Relaxed crystal structures

MoTe4Br (P-1), relaxed in r2SCAN+rVV10:
{"group": "P-1", "cell": {"a": 6.848, "b": 7.882, "c": 7.962, "alpha": 112.76, "beta": 102.87, "gamma": 101.44}, "sites": [["Mo", "2i", 0.2177, 0.5001, 0.4985], ["Te", "2i", 0.0354, 0.3851, 0.7283], ["Te", "2i", 0.1214, 0.8311, 0.6748], ["Te", "2i", 0.3895, 0.3578, 0.1906], ["Te", "2i", 0.4611, 0.2625, 0.5646], ["Br", "2i", 0.2561, 0.901, 0.083]]}

CsDyCdTe3 (Cmcm), relaxed in r2SCAN+rVV10:
{"group": "Cmcm", "cell": {"a": 4.488, "b": 16.724, "c": 11.759}, "sites": [["Cs", "4c", 0, 0.2514, 0.25], ["Dy", "4a", 0, 0, 0], ["Cd", "4c", 0, 0.5412, 0.25], ["Te", "4c", 0, 0.9358, 0.25], ["Te", "8f", 0, 0.3753, 0.545]]}

SrGa2Te4 (Cccm), relaxed in r2SCAN+rVV10:
{"group": "Cccm", "cell": {"a": 6.727, "b": 11.659, "c": 11.711}, "sites": [["Sr", "4a", 0, 0, 0.25], ["Ga", "8l", 0.0012, 0.2582, 0], ["Te", "8k", 0.25, 0.25, 0.1739], ["Te", "8l", 0.2377, 0.9236, 0]]}

Cs2AsTe3 (P21/c), relaxed in r2SCAN+rVV10:
{"group": "P2_1/c", "cell": {"a": 10.765, "b": 9.447, "c": 11.317, "beta": 118.61}, "sites": [["Cs", "4e", 0.2322, 0.1083, 0.0296], ["Cs", "4e", 0.2464, 0.5909, 0.2031], ["As", "4e", 0.4559, 0.6015, 0.9256], ["Te", "4e", 0.0263, 0.7254, 0.8375], ["Te", "4e", 0.1916, 0.0039, 0.3475], ["Te", "4e", 0.4992, 0.7163, 0.6099]]}

K2AsTe3 (P21/c), relaxed in r2SCAN+rVV10:
{"group": "P2_1/c", "cell": {"a": 10.247, "b": 9.699, "c": 10.07, "beta": 115.68}, "sites": [["K", "4e", 0.2675, 0.1318, 0.0612], ["K", "4e", 0.2237, 0.6132, 0.1957], ["As", "4e", 0.4415, 0.5838, 0.9027], ["Te", "4e", 0.0008, 0.6813, 0.8083], ["Te", "4e", 0.1896, 0.04, 0.3602], ["Te", "4e", 0.4672, 0.714, 0.5805]]}

InSiTe3 (P-31m), relaxed in r2SCAN+rVV10:
{"group": "P-31m", "cell": {"a": 7.076, "c": 7.212}, "sites": [["In", "2c", "1/3", "2/3", 0], ["Si", "2e", 0, 0, 0.1602], ["Te", "6k", 0.3389, 0, 0.2627]]}

PbBi2Te4 (R-3m), relaxed in r2SCAN+rVV10:
{"group": "R-3m", "cell": {"a": 4.445, "c": 42.489}, "sites": [["Pb", "3a", 0, 0, 0], ["Bi", "6c", 0, 0, 0.4267], ["Te", "6c", 0, 0, 0.1329], ["Te", "6c", 0, 0, 0.2876]]}

Na2AsTe3 (P21/c), relaxed in r2SCAN+rVV10:
{"group": "P2_1/c", "cell": {"a": 9.919, "b": 10.02, "c": 8.929, "beta": 115.46}, "sites": [["Na", "4e", 0.3165, 0.1375, 0.0567], ["Na", "4e", 0.1725, 0.6565, 0.1688], ["As", "4e", 0.4344, 0.5676, 0.8778], ["Te", "4e", -0.0167, 0.622, 0.781], ["Te", "4e", 0.1904, 0.0767, 0.3258], ["Te", "4e", 0.4288, 0.7266, 0.5524]]}
